Relaxed structures from a DFT study of a vacancy of B in BN (F-43m)

They can include metastable forms and reference structures, such as a clean host or a free molecule. Learned potentials proposed many of the starting structures, and made any amorphous part.

A periodic cell (B127N128, net moment 3 μB), relaxed in HSE06:
255
Lattice="-7.1926 7.1926 7.1926 7.1926 -7.1926 7.1926 7.1926 7.1926 -7.1926" pbc="T T T"
B 7.186 5.397 -5.398
B 5.397 7.186 -5.398
N 4.495 4.496 -4.496
N 8.093 4.488 -4.488
N 6.293 6.294 -4.496
N 4.488 8.094 -4.488
B 3.597 3.597 -3.597
B 7.191 3.594 -3.594
B 5.395 5.395 -3.597
B 3.593 7.192 -3.594
N 4.497 2.698 -2.698
N 8.091 2.696 -2.696
N 2.698 4.497 -2.698
N 6.293 4.495 -2.697
N 4.495 6.294 -2.697
N 2.695 8.092 -2.696
B 3.598 1.8 -1.8
B 7.192 1.797 -1.797
B 10.789 1.798 -1.798
B 1.799 3.599 -1.8
B 5.395 3.597 -1.798
B 8.99 3.596 -1.798
B 3.597 5.395 -1.798
B 7.192 5.395 -1.799
B 1.797 7.193 -1.797
B 5.394 7.193 -1.799
B 3.595 8.991 -1.798
B 1.797 10.789 -1.798
N 0.974 0.975 -0.975
N 4.494 0.899 -0.899
N 8.091 0.899 -0.899
N 11.688 0.899 -0.899
N 2.704 2.704 -0.901
N 6.293 2.697 -0.899
N 9.889 2.697 -0.899
N 0.899 4.495 -0.899
N 4.497 4.497 -0.899
N 8.091 4.496 -0.899
N 2.697 6.294 -0.899
N 6.294 6.294 -0.899
N 0.898 8.092 -0.899
N 4.495 8.092 -0.899
N 2.697 9.89 -0.899
N 0.899 11.689 -0.899
B 3.594 0 0
B 7.192 0 0
B 10.791 0 0
B 1.795 1.795 0.006
B 5.394 1.798 0
B 8.991 1.798 0
B 0 3.594 0
B 3.599 3.599 0.001
B 7.192 3.596 0
B 1.798 5.394 0
B 5.395 5.395 0
B 0 7.193 0
B 3.596 7.193 0
B 1.798 8.991 0
B 0 10.791 0
N 4.494 -0.899 0.899
N 8.091 -0.899 0.899
N 11.688 -0.899 0.899
N 2.696 0.899 0.899
N 6.293 0.899 0.899
N 9.89 0.899 0.899
N 0.899 2.696 0.899
N 4.495 2.697 0.899
N 8.091 2.697 0.899
N -0.9 4.495 0.899
N 2.697 4.496 0.899
N 6.293 4.496 0.899
N 0.898 6.293 0.899
N 4.495 6.294 0.899
N -0.899 8.092 0.899
N 2.697 8.092 0.899
N 0.899 9.89 0.899
N -0.899 11.689 0.899
N 0.974 -0.975 0.975
N -0.975 0.975 0.975
B 3.598 -1.8 1.799
B 7.192 -1.797 1.797
B 10.789 -1.798 1.798
B 1.795 0.007 1.795
B 5.394 0 1.798
B 8.991 0 1.798
B 0.006 1.795 1.795
B 3.595 1.798 1.798
B 7.192 1.797 1.797
B 10.786 1.8 1.8
B -1.8 3.599 1.799
B 1.797 3.596 1.798
B 5.394 3.596 1.797
B 8.99 3.597 1.798
B -0.001 5.394 1.798
B 3.595 5.395 1.797
B 7.192 5.395 1.798
B -1.798 7.193 1.797
B 1.797 7.193 1.797
B 5.394 7.193 1.798
B 0 8.991 1.798
B 3.597 8.99 1.798
B -1.798 10.789 1.798
B 1.799 10.787 1.799
N 4.497 -2.698 2.698
N 8.091 -2.696 2.696
N 2.704 -0.901 2.704
N 6.293 -0.899 2.697
N 9.889 -0.899 2.697
N 0.899 0.899 2.696
N 4.495 0.899 2.697
N 8.091 0.899 2.697
N -0.902 2.704 2.704
N 2.696 2.697 2.697
N 6.293 2.696 2.696
N 9.888 2.698 2.698
N -2.699 4.497 2.698
N 0.899 4.496 2.697
N 4.494 4.494 2.696
N 8.091 4.495 2.697
N -0.899 6.294 2.697
N 2.695 6.294 2.696
N 6.293 6.293 2.698
N -2.696 8.092 2.696
N 0.899 8.092 2.697
N 4.495 8.092 2.697
N -0.899 9.89 2.697
N 2.698 9.888 2.698
B 3.597 -3.597 3.597
B 7.191 -3.594 3.594
B 1.799 -1.8 3.598
B 5.395 -1.798 3.597
B 8.99 -1.797 3.596
B 0 0 3.594
B 3.599 0.001 3.599
B 7.192 0 3.596
B -1.8 1.8 3.598
B 1.797 1.798 3.596
B 5.394 1.798 3.596
B 8.99 1.798 3.597
B -3.598 3.597 3.597
B 0.001 3.599 3.599
B 3.595 3.596 3.595
B 7.193 3.594 3.594
B -1.799 5.395 3.597
B 1.797 5.395 3.595
B 5.393 5.393 3.594
B -3.594 7.192 3.594
B 0 7.193 3.596
B 3.593 7.194 3.594
B -1.798 8.991 3.596
B 1.798 8.99 3.597
N 4.495 -4.496 4.496
N 8.093 -4.488 4.488
N 2.698 -2.698 4.497
N 6.293 -2.697 4.495
N 0.899 -0.899 4.495
N 4.496 -0.899 4.497
N 8.091 -0.899 4.495
N -0.9 0.899 4.495
N 2.697 0.899 4.496
N 6.293 0.899 4.495
N -2.699 2.698 4.497
N 0.899 2.697 4.496
N 4.494 2.696 4.494
N 8.091 2.697 4.495
N -4.496 4.496 4.496
N -0.9 4.497 4.497
N 2.695 4.494 4.494
N 6.291 4.488 4.488
N -2.697 6.294 4.495
N 0.899 6.294 4.495
N 4.488 6.292 4.488
N -4.489 8.094 4.488
N -0.9 8.092 4.495
N 2.697 8.092 4.495
B 7.186 -5.397 5.397
B 5.394 -3.597 5.395
B 3.597 -1.798 5.395
B 7.192 -1.798 5.395
B 1.798 0 5.394
B 5.395 0 5.395
B -0.001 1.798 5.394
B 3.595 1.797 5.394
B 7.192 1.799 5.395
B -1.798 3.597 5.395
B 1.797 3.596 5.394
B 5.393 3.594 5.393
B -3.597 5.395 5.395
B 0 5.395 5.395
B 3.594 5.393 5.393
B 7.199 5.398 5.398
B -5.398 7.186 5.397
B -1.799 7.193 5.395
B 1.798 7.193 5.395
B 5.397 7.199 5.397
N 6.218 6.218 6.218
N 6.293 -4.496 6.294
N 4.495 -2.697 6.294
N 2.697 -0.899 6.293
N 6.294 -0.899 6.294
N 0.898 0.899 6.293
N 4.495 0.899 6.294
N -0.899 2.697 6.293
N 2.695 2.696 6.293
N 6.293 2.698 6.293
N -2.697 4.495 6.294
N 0.899 4.495 6.294
N 4.488 4.488 6.291
N -4.497 6.294 6.294
N -0.9 6.294 6.294
N 2.697 6.293 6.293
B 5.397 -5.397 7.186
B 3.593 -3.594 7.192
B 1.797 -1.797 7.192
B 5.394 -1.798 7.193
B 0 0 7.193
B 3.596 0 7.193
B -1.798 1.797 7.192
B 1.797 1.797 7.193
B 5.394 1.799 7.192
B -3.594 3.594 7.192
B 0 3.596 7.193
B 3.593 3.594 7.194
B -5.398 5.397 7.186
B -1.799 5.395 7.193
B 1.798 5.395 7.192
B 5.397 5.398 7.199
N 4.488 -4.488 8.094
N 2.695 -2.696 8.092
N 0.898 -0.899 8.092
N 4.495 -0.899 8.091
N -0.899 0.899 8.092
N 2.697 0.899 8.092
N -2.696 2.696 8.092
N 0.899 2.697 8.092
N 4.495 2.697 8.092
N -4.489 4.488 8.094
N -0.9 4.496 8.091
N 2.697 4.495 8.092
B 3.595 -1.797 8.991
B 1.798 0 8.991
B 0 1.798 8.991
B 3.597 1.798 8.99
B -1.798 3.596 8.991
B 1.798 3.597 8.99
N 2.697 -0.899 9.89
N 0.899 0.899 9.89
N -0.899 2.697 9.889
N 2.698 2.698 9.888
B 1.797 -1.798 10.789
B 0 0 10.791
B -1.798 1.798 10.789
B 1.799 1.8 10.787
N 0.899 -0.899 11.689
N -0.899 0.899 11.689

A periodic cell (B127N128, charge -1, net moment 2 μB), relaxed in HSE06:
255
Lattice="-7.1926 7.1926 7.1926 7.1926 -7.1926 7.1926 7.1926 7.1926 -7.1926" pbc="T T T"
N 6.207 8.176 -6.208
B 7.22 5.425 -5.421
B 5.399 7.181 -5.399
N 4.498 4.499 -4.499
N 8.097 4.483 -4.481
N 6.295 6.297 -4.495
N 4.485 8.095 -4.486
B 7.199 3.598 -3.598
B 5.401 5.399 -3.603
B 3.593 7.193 -3.593
B 5.39 8.992 -3.592
B 3.591 10.793 -3.591
N 4.499 2.7 -2.701
N 8.093 2.693 -2.693
N 2.699 4.497 -2.7
N 6.295 4.496 -2.697
N 4.495 6.295 -2.697
N 2.693 8.093 -2.694
N 6.291 8.093 -2.695
B 7.194 1.798 -1.798
B 1.8 3.596 -1.801
B 5.397 3.599 -1.801
B 8.992 3.594 -1.797
B 3.598 5.396 -1.8
B 7.194 5.395 -1.801
B 1.796 7.194 -1.796
B 5.393 7.194 -1.799
B 3.591 8.995 -1.794
B 1.787 10.803 -1.787
N 4.497 0.9 -0.902
N 8.091 0.898 -0.898
N 2.706 2.704 -0.903
N 6.294 2.698 -0.9
N 9.889 2.696 -0.897
N 0.899 4.492 -0.9
N 4.497 4.497 -0.9
N 8.092 4.495 -0.899
N 2.696 6.293 -0.899
N 6.293 6.294 -0.899
N 0.898 8.093 -0.898
N 4.493 8.092 -0.898
N 2.694 9.893 -0.897
N 0.892 11.699 -0.893
B 3.59 0 0
B 7.192 0 0
B 10.795 0 -0.001
B 1.798 1.787 0.01
B 5.394 1.798 -0.002
B 8.991 1.798 0.001
B 12.586 1.787 -0.011
B 0 3.587 0
B 3.599 3.597 -0.001
B 7.192 3.597 0
B 10.785 3.597 0
B 1.797 5.392 -0.001
B 5.395 5.395 0
B 0 7.194 0
B 3.595 7.193 0.001
B 1.796 8.996 0.002
B 0 10.806 0
N 4.496 -0.9 0.9
N 8.091 -0.898 0.899
N 11.687 -0.896 0.897
N 2.701 0.897 0.9
N 6.293 0.898 0.898
N 9.887 0.9 0.901
N 0.899 2.692 0.899
N 4.496 2.696 0.897
N 8.09 2.698 0.899
N 11.678 2.704 0.902
N -0.9 4.492 0.899
N 2.695 4.493 0.897
N 6.293 4.495 0.898
N 0.897 6.292 0.897
N 4.494 6.293 0.898
N -0.898 8.093 0.898
N 2.696 8.091 0.899
N 0.9 9.892 0.9
N -0.893 11.699 0.892
N 0.973 -0.941 0.973
B 3.595 -1.802 1.804
B 7.192 -1.797 1.797
B 1.787 -0.028 1.788
B 5.392 -0.002 1.798
B 8.991 0.001 1.799
B 0.01 1.787 1.798
B 3.593 1.791 1.795
B 7.19 1.798 1.798
B 10.784 1.799 1.802
B -1.801 3.596 1.801
B 1.796 3.591 1.797
B 5.392 3.594 1.797
B 8.987 3.599 1.801
B -0.001 5.392 1.797
B 3.593 5.392 1.796
B 7.191 5.395 1.801
B -1.796 7.194 1.796
B 1.796 7.192 1.796
B 5.394 7.191 1.8
B 0.002 8.996 1.796
B 3.598 8.989 1.8
B -1.788 10.803 1.787
B 1.802 10.793 1.802
N 4.502 -2.702 2.702
N 8.092 -2.696 2.695
N 2.72 -0.902 2.72
N 6.294 -0.9 2.698
N 9.889 -0.898 2.697
N 0.899 0.897 2.701
N 4.497 0.897 2.698
N 8.09 0.9 2.699
N -0.903 2.704 2.706
N 2.695 2.693 2.695
N 6.292 2.693 2.693
N 9.885 2.7 2.701
N -2.7 4.497 2.699
N 0.896 4.493 2.695
N 4.49 4.491 2.691
N 8.089 4.497 2.697
N -0.899 6.293 2.696
N 2.689 6.292 2.69
N 6.292 6.293 2.696
N -2.694 8.093 2.693
N 0.899 8.092 2.696
N 4.494 8.089 2.695
N -0.897 9.893 2.695
N 2.701 9.885 2.701
B 3.599 -3.6 3.599
B 1.804 -1.802 3.595
B 5.396 -1.801 3.599
B 8.992 -1.797 3.594
B 0 0 3.59
B 3.6 -0.006 3.601
B 7.191 0.001 3.597
B 1.795 1.791 3.593
B 5.392 1.797 3.594
B 8.986 1.802 3.601
B -0.001 3.597 3.599
B 3.593 3.592 3.593
B 7.185 3.598 3.598
B -1.8 5.396 3.598
B 1.796 5.392 3.593
B 5.388 5.391 3.597
B 8.983 5.399 3.603
B -3.594 7.193 3.593
B 0.001 7.193 3.595
B 3.591 7.186 3.592
B -1.794 8.995 3.591
B 1.8 8.989 3.598
B 5.397 8.984 3.599
B -3.591 10.793 3.591
N 2.702 -2.702 4.502
N 6.295 -2.699 4.497
N 0.9 -0.9 4.496
N 4.502 -0.901 4.503
N 8.091 -0.9 4.496
N 2.697 0.897 4.497
N 6.293 0.899 4.496
N -2.701 2.7 4.499
N 0.897 2.696 4.496
N 4.491 2.692 4.491
N 8.089 2.7 4.498
N -4.499 4.499 4.499
N -0.901 4.497 4.497
N 2.69 4.491 4.49
N 6.287 4.484 4.48
N -2.697 6.295 4.495
N 0.898 6.293 4.494
N 4.472 6.29 4.473
N -4.486 8.095 4.485
N -0.898 8.092 4.494
N 2.695 8.089 4.495
N 6.292 8.09 4.491
N 4.497 9.886 4.497
B 5.395 -3.602 5.396
B 3.599 -1.801 5.396
B 7.193 -1.8 5.395
B 1.797 -0.002 5.392
B 5.396 -0.001 5.396
B -0.002 1.798 5.394
B 3.594 1.797 5.392
B 7.19 1.804 5.396
B -1.801 3.599 5.398
B 1.796 3.594 5.392
B 5.39 3.6 5.39
B -3.603 5.399 5.401
B -0.001 5.395 5.395
B 3.597 5.391 5.388
B 7.165 5.425 5.421
B -5.4 7.181 5.399
B -1.799 7.194 5.393
B 1.8 7.191 5.395
B 5.404 7.165 5.404
B -3.593 8.992 5.391
B 3.599 8.984 5.397
N 6.219 6.252 6.219
N -6.209 8.176 6.207
N 6.293 -4.5 6.293
N 4.497 -2.699 6.296
N 2.698 -0.9 6.294
N 6.295 -0.9 6.295
N 0.898 0.898 6.293
N 4.496 0.899 6.293
N -0.9 2.698 6.294
N 2.693 2.693 6.292
N 6.292 2.699 6.292
N -2.698 4.496 6.295
N 0.898 4.495 6.293
N 4.48 4.484 6.288
N -4.495 6.297 6.296
N -0.899 6.294 6.293
N 2.696 6.293 6.292
N 4.491 8.09 6.292
B 1.797 -1.797 7.193
B 5.395 -1.8 7.193
B 0 0 7.192
B 3.597 0.001 7.191
B -1.798 1.798 7.194
B 1.798 1.798 7.19
B 5.396 1.804 7.19
B -3.598 3.598 7.2
B 0 3.597 7.192
B 3.597 3.598 7.185
B -5.421 5.425 7.221
B -1.801 5.395 7.194
B 1.8 5.395 7.191
B 5.42 5.425 7.165
N 2.695 -2.696 8.093
N 0.899 -0.898 8.091
N 4.496 -0.9 8.091
N -0.898 0.898 8.091
N 2.698 0.9 8.09
N -2.694 2.693 8.093
N 0.899 2.698 8.09
N 4.497 2.7 8.089
N -4.481 4.483 8.097
N -0.899 4.496 8.092
N 2.697 4.497 8.09
B 3.594 -1.797 8.992
B 1.799 0.001 8.991
B 0.001 1.798 8.991
B 3.601 1.802 8.986
B -1.797 3.594 8.993
B 1.801 3.599 8.987
B 3.603 5.399 8.983
N 2.697 -0.898 9.889
N 0.901 0.9 9.887
N -0.898 2.696 9.889
N 2.7 2.7 9.886
B -0.001 0 10.795
B 1.801 1.799 10.784
B 0 3.597 10.786
N 0.896 -0.896 11.687
N 0.902 2.704 11.678
B -0.011 1.787 12.586

A periodic cell (B127N128, charge -2, net moment 1 μB), relaxed in HSE06:
255
Lattice="-7.1926 7.1926 7.1926 7.1926 -7.1926 7.1926 7.1926 7.1926 -7.1926" pbc="T T T"
B 7.227 5.433 -5.433
B 5.432 7.228 -5.433
N 4.502 4.503 -4.502
N 8.1 4.478 -4.477
N 6.302 6.302 -4.502
N 4.477 8.101 -4.477
B 3.605 3.605 -3.605
B 7.203 3.599 -3.598
B 5.409 5.409 -3.614
B 3.598 7.204 -3.598
N 4.5 2.702 -2.702
N 8.094 2.691 -2.691
N 2.702 4.501 -2.702
N 6.297 4.498 -2.699
N 4.497 6.298 -2.699
N 2.691 8.095 -2.691
B 3.599 1.802 -1.802
B 7.196 1.797 -1.797
B 10.802 1.785 -1.785
B 1.801 3.599 -1.802
B 5.399 3.602 -1.804
B 8.996 3.591 -1.794
B 3.602 5.4 -1.804
B 7.196 5.396 -1.804
B 1.797 7.197 -1.797
B 5.396 7.196 -1.804
B 3.591 8.997 -1.794
B 1.785 10.802 -1.785
N 0.988 0.988 -0.988
N 4.497 0.902 -0.902
N 8.092 0.898 -0.897
N 11.689 0.895 -0.895
N 2.706 2.707 -0.904
N 6.295 2.698 -0.9
N 9.89 2.696 -0.895
N 0.901 4.497 -0.902
N 4.498 4.499 -0.902
N 8.092 4.495 -0.898
N 2.698 6.295 -0.9
N 6.294 6.295 -0.9
N 0.897 8.092 -0.897
N 4.495 8.093 -0.898
N 2.695 9.891 -0.895
N 0.894 11.689 -0.895
B 3.585 0 0
B 7.193 0 0
B 10.806 0.001 0
B 1.789 1.789 0.015
B 5.393 1.798 -0.003
B 8.996 1.797 0.003
B 12.61 1.772 0.035
B -0.001 3.585 0
B 3.598 3.598 -0.002
B 7.194 3.597 0
B 1.798 5.393 -0.003
B 5.396 5.396 -0.002
B 0 7.194 0
B 3.597 7.194 0
B 1.796 8.996 0.003
B 0 10.807 0
B 1.772 12.61 0.035
N 4.495 -0.9 0.9
N 8.092 -0.898 0.898
N 11.694 -0.89 0.89
N 2.698 0.897 0.897
N 6.293 0.898 0.897
N 9.888 0.902 0.902
N 0.897 2.699 0.897
N 4.495 2.696 0.895
N 8.09 2.698 0.9
N -0.901 4.496 0.9
N 2.695 4.495 0.895
N 6.293 4.496 0.898
N 0.897 6.293 0.897
N 4.495 6.293 0.898
N -0.899 8.092 0.898
N 2.698 8.091 0.9
N 0.901 9.889 0.902
N -0.891 11.695 0.89
N 0.986 -0.963 0.963
N -0.963 0.987 0.963
B 3.593 -1.805 1.805
B 7.194 -1.796 1.796
B 10.807 -1.784 1.784
B 1.772 -0.035 1.775
B 5.39 -0.002 1.797
B 8.996 0.004 1.797
B -0.036 1.772 1.775
B 3.587 1.789 1.793
B 7.191 1.797 1.796
B 10.791 1.805 1.804
B -1.806 3.594 1.805
B 1.788 3.587 1.793
B 5.39 3.593 1.795
B 8.987 3.601 1.803
B -0.003 5.39 1.797
B 3.592 5.391 1.795
B 7.19 5.396 1.802
B -1.797 7.194 1.796
B 1.796 7.191 1.796
B 5.396 7.19 1.802
B 0.003 8.996 1.797
B 3.6 8.987 1.803
B -1.784 10.807 1.784
B 1.804 10.791 1.804
N 4.504 -2.704 2.704
N 8.094 -2.694 2.694
N 2.721 -0.906 2.721
N 6.294 -0.9 2.697
N 9.892 -0.895 2.695
N 0.894 0.895 2.696
N 4.495 0.895 2.696
N 8.09 0.9 2.698
N -0.906 2.722 2.721
N 2.691 2.692 2.692
N 6.291 2.69 2.689
N 9.881 2.705 2.704
N -2.704 4.505 2.704
N 0.895 4.496 2.696
N 4.488 4.489 2.688
N 8.087 4.497 2.697
N -0.9 6.295 2.697
N 2.689 6.291 2.689
N 6.292 6.292 2.697
N -2.694 8.095 2.694
N 0.9 8.091 2.698
N 4.497 8.088 2.697
N -0.895 9.892 2.695
N 2.704 9.881 2.704
B 3.602 -3.604 3.604
B 7.195 -3.595 3.595
B 1.804 -1.804 3.594
B 5.397 -1.802 3.6
B 8.996 -1.793 3.591
B 0 0.001 3.579
B 3.597 -0.01 3.598
B 7.192 0.001 3.596
B -1.805 1.805 3.594
B 1.785 1.785 3.583
B 5.389 1.795 3.592
B 8.987 1.804 3.601
B -3.604 3.603 3.604
B -0.01 3.597 3.598
B 3.589 3.589 3.59
B 7.182 3.594 3.595
B -1.802 5.397 3.6
B 1.794 5.39 3.592
B 5.387 5.387 3.599
B 8.981 5.4 3.605
B -3.595 7.195 3.595
B 0.001 7.193 3.596
B 3.594 7.183 3.595
B -1.793 8.997 3.591
B 1.804 8.987 3.601
B 5.399 8.981 3.605
N 4.5 -4.501 4.501
N 8.096 -4.486 4.486
N 2.704 -2.704 4.504
N 6.297 -2.698 4.497
N 0.901 -0.902 4.497
N 4.503 -0.902 4.503
N 8.093 -0.898 4.494
N -0.902 0.902 4.497
N 2.695 0.895 4.495
N 6.293 0.898 4.495
N -2.704 2.705 4.504
N 0.894 2.696 4.495
N 4.488 2.689 4.488
N 8.087 2.698 4.497
N -4.501 4.501 4.501
N -0.902 4.504 4.503
N 2.688 4.489 4.488
N 6.286 4.472 4.471
N -2.698 6.298 4.497
N 0.898 6.293 4.495
N 4.472 6.287 4.471
N -4.486 8.097 4.486
N -0.898 8.093 4.494
N 2.698 8.087 4.497
B 7.178 -5.403 5.403
B 5.399 -3.605 5.404
B 3.6 -1.803 5.398
B 7.195 -1.8 5.395
B 1.796 -0.003 5.389
B 5.396 -0.002 5.396
B -0.004 1.797 5.389
B 3.591 1.794 5.389
B 7.189 1.804 5.396
B -1.803 3.601 5.398
B 1.794 3.591 5.389
B 5.388 3.599 5.388
B -3.606 5.4 5.404
B -0.002 5.396 5.396
B 3.598 5.388 5.388
B 7.157 5.417 5.421
B -5.404 7.178 5.403
B -1.8 7.195 5.395
B 1.803 7.189 5.396
B 5.417 7.157 5.421
N 6.229 6.23 6.206
N 6.295 -4.494 6.296
N 4.497 -2.697 6.298
N 2.698 -0.9 6.295
N 6.296 -0.899 6.295
N 0.897 0.898 6.293
N 4.495 0.898 6.293
N -0.9 2.698 6.295
N 2.691 2.691 6.291
N 6.291 2.696 6.291
N -2.698 4.497 6.298
N 0.898 4.495 6.293
N 4.477 4.478 6.284
N -4.494 6.295 6.296
N -0.9 6.296 6.295
N 2.696 6.291 6.291
B 3.594 -3.595 7.203
B 1.796 -1.796 7.194
B 5.396 -1.802 7.195
B 0 0 7.192
B 3.597 0 7.191
B -1.797 1.797 7.194
B 1.797 1.797 7.189
B 5.396 1.804 7.189
B -3.596 3.594 7.203
B 0 3.597 7.191
B 3.598 3.599 7.182
B -1.803 5.396 7.195
B 1.803 5.396 7.189
B 5.432 5.433 7.158
N 4.472 -4.471 8.098
N 2.689 -2.689 8.094
N 0.897 -0.897 8.092
N 4.495 -0.898 8.092
N -0.897 0.898 8.092
N 2.698 0.9 8.09
N -2.689 2.69 8.094
N 0.9 2.698 8.09
N 4.497 2.699 8.088
N -4.471 4.472 8.098
N -0.898 4.496 8.092
N 2.699 4.498 8.088
B 3.592 -1.795 8.995
B 1.798 0.003 8.992
B 0.002 1.798 8.992
B 3.602 1.804 8.986
B -1.796 3.593 8.995
B 1.804 3.602 8.986
N 2.695 -0.895 9.89
N 0.901 0.902 9.888
N -0.895 2.696 9.89
N 2.702 2.702 9.885
B -0.001 0 10.8
B 1.801 1.802 10.786
N 0.897 -0.897 11.687
N -0.898 0.897 11.687
